Relaxed point defects in SbHg2Ag2Zr15 (R-3m)

Each is one defect in a periodic cell, named by the atoms that it adds and removes. Nearby atoms may have rearranged, and its site needn't be the most stable one. Unless it was free, the lattice is the bulk crystal's, which may come from another functional.

One Hg vacancy (Ag6Hg5Sb3Zr45), relaxed in r2SCAN+rVV10:
59
Lattice="9.3306 5.387 0 0 -10.774 0 -3.1102 -1.7957 -12.7139" pbc="T T T"
Sb -3.109 -1.795 -12.705
Zr 0.005 -8.959 -10.182
Zr -1.54 -6.297 -10.179
Zr 1.543 -6.289 -10.187
Zr 4.679 -6.294 -10.171
Ag -0.002 -3.589 -10.167
Zr 3.108 -3.572 -10.179
Ag 6.221 -3.594 -10.167
Zr -1.564 -0.903 -10.172
Zr 1.575 -0.903 -10.182
Zr 4.656 -0.906 -10.187
Ag 3.113 1.797 -10.172
Zr 6.22 1.812 -10.171
Zr -1.564 -8.098 -7.627
Zr 1.57 -8.077 -7.633
Zr -0.007 -5.378 -7.633
Hg 3.104 -5.383 -7.644
Zr 6.219 -5.393 -7.621
Zr -1.561 -2.692 -7.621
Zr 1.535 -2.692 -7.627
Zr 4.669 -2.705 -7.633
Hg 0.006 0.004 -7.644
Zr 3.12 0.011 -7.633
Hg 6.221 -0.007 -7.644
Zr 4.661 2.691 -7.613
Hg -0.001 -7.185 -5.078
Zr 3.133 -7.185 -5.077
Zr 1.547 -4.487 -5.079
Zr 4.683 -4.504 -5.087
Zr 7.761 -4.511 -5.08
Zr -0.026 -1.798 -5.08
Hg 3.108 -1.795 -5.078
Zr 6.218 -1.804 -5.079
Zr 1.566 0.904 -5.081
Zr 4.674 0.919 -5.077
Zr 7.772 0.92 -5.087
Zr -0.014 -9.001 -2.538
Zr 1.577 -6.289 -2.54
Zr 4.664 -6.278 -2.547
Ag 0.001 -3.594 -2.544
Zr 3.12 -3.612 -2.543
Ag 6.219 -3.589 -2.544
Zr 1.529 -0.898 -2.538
Zr 4.673 -0.877 -2.54
Zr 7.762 -0.879 -2.543
Ag 3.111 1.796 -2.542
Zr 6.226 1.792 -2.547
Zr 7.778 4.491 -2.537
Zr 1.552 -8.083 0.001
Zr 0.003 -5.393 -0.002
Sb 3.11 -5.387 -0.004
Zr 6.221 -5.384 -0.006
Zr 1.557 -2.695 0.001
Zr 4.662 -2.688 -0.002
Zr 7.775 -2.691 0.001
Zr 3.106 -0.001 0.001
Sb 6.221 0 -0.004
Zr 4.668 2.695 -0.008
Zr 7.779 2.692 -0.006
